Relaxed surfaces of LiNa2TaNb2O6 (R3m)

Miller indices refer to the conventional cell with roughly a = 2.9 Å, c = 50.4 Å. A slab's termination, or an adsorbate's site, needn't be the most stable one. Unless it was free, the lattice is the bulk crystal's, which may come from another functional.

A (0001) slab (2 Li, 4 Na, 4 Nb, 12 O and 2 Ta atoms), relaxed in r2SCAN with the first 14 atoms held:
24
Lattice="2.9313 0 0 0 5.0772 0 0 0 31.7511" pbc="T T F"
O 0 1.692 11.662
O 1.466 4.231 11.662
Li 0 0 12.925
Li 1.466 2.539 12.925
O 1.466 0.846 14.309
O 0 3.385 14.309
Nb 0 0 15.633
Nb 1.466 2.539 15.633
O 1.466 0.846 16.943
O 0 3.385 16.943
Na 0 1.692 18.513
Na 1.466 4.231 18.513
O 0 0 20.099
O 1.466 2.539 20.099
Na 0 0.014 7.601
O 0 1.677 9.095
O 1.466 4.248 9.057
Nb 0 3.379 10.331
Nb 1.466 0.853 10.356
Ta 1.466 0.839 21.397
Ta 0 3.392 21.421
O 0 0.016 22.657
O 1.466 2.521 22.694
Na 0 1.678 24.174

A (11-20) slab (7 Li, 14 Na, 14 Nb, 42 O and 7 Ta atoms), relaxed in r2SCAN:
84
Lattice="5.0772 0 0 1.6924 16.8511 0 0 0 23.694" pbc="T T F"
Na 5.155 5.65 7.04
Na 5.098 11.324 7
O 1.812 4.077 7.427
O 1.693 12.95 7.422
O 3.347 7.148 7.457
O 3.334 9.857 7.461
O 1.945 1.288 7.552
Nb 3.182 2.744 7.603
Ta 2.027 8.496 7.571
Nb 3.029 14.313 7.605
O 1.649 15.678 7.587
Li 5.132 16.819 7.815
Nb 0.805 2.732 8.847
Na 2.512 11.407 8.84
Li 0.869 0.046 8.855
O 4.253 1.431 8.946
O 4.245 4.032 8.909
Na 2.581 5.595 8.864
O 0.939 7.209 8.91
Ta 4.385 8.495 8.874
O 6.009 9.781 8.916
O 4.11 12.985 8.89
Nb 5.745 14.262 8.86
O 4.115 15.581 8.977
Na 5.129 5.596 10.33
Na 5.058 11.389 10.315
O 1.674 1.427 10.382
Nb 3.389 2.739 10.395
O 1.686 4.036 10.369
O 3.504 7.199 10.363
Ta 1.786 8.494 10.391
O 3.493 9.788 10.364
O 1.573 12.952 10.367
Nb 3.264 14.253 10.398
O 6.625 15.557 10.4
Li 4.99 16.841 10.468
O 4.222 1.413 11.847
Nb 0.851 2.735 11.847
O 4.245 4.044 11.847
Na 2.587 5.602 11.847
O 0.933 7.188 11.847
Ta 4.329 8.492 11.847
O 6 9.798 11.847
Na 2.522 11.375 11.847
O 4.128 12.941 11.847
Nb 5.807 14.241 11.847
O 4.116 15.569 11.847
Li 2.413 16.844 11.847
Li 4.99 16.841 13.226
O 1.674 1.427 13.312
Nb 3.389 2.739 13.299
O 1.686 4.036 13.325
O 3.504 7.199 13.331
Ta 1.786 8.494 13.303
O 3.493 9.788 13.33
O 1.573 12.952 13.327
Nb 3.264 14.253 13.296
O 6.625 15.557 13.294
Na 5.129 5.596 13.364
Na 5.058 11.389 13.379
O 4.253 1.431 14.748
O 4.115 15.581 14.717
Li 0.869 0.046 14.839
Nb 0.805 2.732 14.847
O 4.245 4.032 14.785
Na 2.581 5.595 14.83
O 0.939 7.209 14.784
Ta 4.385 8.495 14.82
O 6.009 9.781 14.778
O 4.11 12.985 14.804
Nb 5.745 14.262 14.834
Na 2.512 11.407 14.854
Li 5.132 16.819 15.879
O 1.945 1.288 16.142
Nb 3.182 2.744 16.091
Ta 2.027 8.496 16.123
Nb 3.029 14.313 16.089
O 1.649 15.678 16.107
O 3.347 7.148 16.237
O 3.334 9.857 16.233
O 1.812 4.077 16.267
O 1.693 12.95 16.272
Na 5.155 5.65 16.654
Na 5.098 11.324 16.694

A (0001) slab (1 Li, 2 Na, 2 Nb, 6 O and 1 Ta atoms), relaxed in r2SCAN with the first 6 atoms held:
12
Lattice="2.9313 0 0 -1.4657 2.5386 0 0 0 30.1813" pbc="T T F"
O 0 1.692 11.662
Li 0 0 12.925
O 1.466 0.846 14.309
Nb 0 0 15.633
O 1.466 0.846 16.943
Na 0 1.692 18.513
Na 0 0 7.437
O 0 1.692 9.03
Nb 1.466 0.846 10.345
O 0 0 20.092
Ta 1.466 0.846 21.418
O 0 0 22.564

A (01-12) slab (5 Li, 10 Na, 10 Nb, 30 O and 5 Ta atoms), relaxed in r2SCAN with the first 27 atoms held:
60
Lattice="2.9313 0 0 0 16.9359 0 0 0 28.9493" pbc="T T F"
O 0 0.539 11.792
Na 1.466 10.565 11.948
O 0 3.16 12.055
Ta 0 7.607 12.502
Li 1.466 16.013 12.496
Nb 1.466 1.771 12.766
O 0 12.059 12.949
O 1.466 6.215 13.212
O 0 14.672 13.211
O 1.466 8.834 13.476
Na 0 4.552 13.896
Nb 1.466 13.276 13.922
O 1.466 0.285 14.318
Na 0 10.311 14.474
O 1.466 2.906 14.581
Ta 1.466 7.353 15.028
Li 0 15.76 15.022
Nb 0 1.517 15.292
O 1.466 11.805 15.475
O 0 5.961 15.738
O 1.466 14.418 15.737
O 0 8.58 16.001
Na 1.466 4.298 16.422
Nb 0 13.022 16.447
O 0 0.031 16.844
Na 1.466 10.058 17
O 0 2.652 17.107
Ta 0 8.09 7.54
O 1.466 6.709 8.122
O 1.466 9.333 8.38
Na 0 4.873 8.62
Na 0 10.982 9.277
O 1.466 0.77 9.498
O 1.466 3.36 9.547
Ta 1.466 7.851 9.987
Li 0 16.273 10.112
Nb 0 2.004 10.215
O 1.466 12.317 10.48
O 0 6.488 10.675
O 1.466 14.89 10.81
O 0 9.065 10.928
Na 1.466 4.78 11.31
Nb 0 13.524 11.377
Li 1.466 15.504 17.437
Ta 0 7.108 17.565
Nb 1.466 1.287 17.817
O 0 11.553 18.005
O 1.466 5.753 18.207
O 0 14.165 18.236
O 1.466 8.314 18.47
Nb 1.466 12.758 18.955
Na 0 4.198 19.087
O 1.466 16.739 19.456
O 1.466 2.483 19.634
Na 0 9.686 19.667
Li 0 15.223 19.881
Nb 0 1.121 20.269
O 1.466 11.307 20.563
O 1.466 13.965 20.712
Nb 0 12.589 21.38

A (01-15) slab (10 Li, 20 Na, 20 Nb, 60 O and 10 Ta atoms), relaxed in r2SCAN with the first 40 atoms held:
120
Lattice="5.8627 0 0 1.4657 17.3741 0 0 0 27.2109" pbc="T T F"
O 1.466 2.462 11.403
O 4.397 2.462 11.403
O 2.931 14.302 11.759
O 5.863 14.302 11.759
Nb 2.931 0.984 11.905
Nb 5.863 0.984 11.905
Nb 1.466 12.817 12.258
Nb 4.397 12.817 12.258
Na 2.931 9.804 12.374
Na 5.863 9.804 12.374
Ta 1.466 6.797 12.492
Ta 4.397 6.797 12.492
O 2.931 5.316 12.992
O 5.863 5.316 12.992
O 1.466 16.663 13.224
O 4.397 16.663 13.224
Na 1.466 3.572 13.427
Na 4.397 3.572 13.427
O 2.931 7.869 13.634
O 5.863 7.869 13.634
O 1.466 11.136 13.581
O 4.397 11.136 13.581
Li 2.931 15.115 13.708
Li 5.863 15.115 13.708
O 2.931 1.843 13.865
O 5.863 1.843 13.865
O 1.466 13.684 14.221
O 4.397 13.684 14.221
Nb 1.466 0.366 14.367
Nb 4.397 0.366 14.367
Nb 2.931 12.199 14.721
Nb 5.863 12.199 14.721
Na 1.466 9.186 14.837
Na 4.397 9.186 14.837
Ta 2.931 6.179 14.954
Ta 5.863 6.179 14.954
O 1.466 4.698 15.455
O 4.397 4.698 15.455
O 2.931 16.045 15.686
O 5.863 16.045 15.686
Na 5.863 11.561 7.221
Ta 1.489 7.961 7.627
Ta 4.373 7.961 7.627
O 2.931 6.51 8.01
O 5.863 6.518 7.998
Na 1.462 4.647 8.249
Na 4.401 4.648 8.249
O 2.932 0.474 8.542
O 5.862 0.474 8.542
O 2.931 9.039 8.634
O 5.863 9.073 8.653
O 1.431 12.458 8.73
O 4.431 12.458 8.73
Li 2.933 16.332 8.935
Li 5.864 16.336 8.937
O 2.931 3.025 8.951
O 5.863 3.025 8.951
Nb 1.466 1.592 9.419
Nb 4.397 1.593 9.419
O 1.471 14.92 9.433
O 4.392 14.92 9.433
Na 1.491 10.499 9.768
Na 4.372 10.499 9.767
Nb 2.931 13.461 9.758
Nb 5.863 13.479 9.79
Ta 2.931 7.375 10.048
Ta 5.863 7.394 10.014
O 1.466 5.941 10.523
O 4.396 5.941 10.523
O 2.931 17.316 10.806
O 5.863 17.317 10.805
Na 2.931 4.17 10.908
Na 5.863 4.175 10.907
O 1.469 8.467 11.136
O 4.394 8.467 11.136
O 2.931 11.779 11.105
O 5.863 11.779 11.118
Li 1.476 15.706 11.228
Li 4.387 15.706 11.228
Na 2.935 2.947 15.918
Na 5.859 2.947 15.918
Li 1.466 14.5 16.05
Li 4.397 14.505 16.048
O 1.466 7.214 16.096
O 4.397 7.215 16.106
O 2.935 10.514 16.058
O 5.859 10.515 16.058
O 1.466 1.209 16.332
O 4.397 1.208 16.332
O 2.93 13.084 16.656
O 5.864 13.084 16.656
Nb 1.466 17.137 16.833
Nb 4.397 17.138 16.833
Nb 1.466 11.582 17.18
Nb 4.397 11.601 17.164
Ta 1.466 5.524 17.425
Na 2.967 8.532 17.45
Na 5.827 8.532 17.45
Ta 4.397 5.542 17.453
O 2.936 4.095 17.861
O 5.858 4.095 17.861
O 1.466 15.438 18.243
O 4.397 15.438 18.244
Li 2.925 13.887 18.432
Li 5.869 13.887 18.432
Na 1.466 2.454 18.531
Na 4.397 2.455 18.536
O 2.9 6.553 18.472
O 5.894 6.553 18.472
O 1.466 9.917 18.585
O 4.397 9.975 18.584
O 2.931 0.681 18.808
O 5.863 0.681 18.808
O 1.466 12.542 19.099
O 4.397 12.547 19.088
Nb 2.931 16.619 19.238
Nb 5.862 16.619 19.238
Nb 2.943 11.096 19.573
Nb 5.851 11.096 19.573
Na 1.466 7.591 19.905
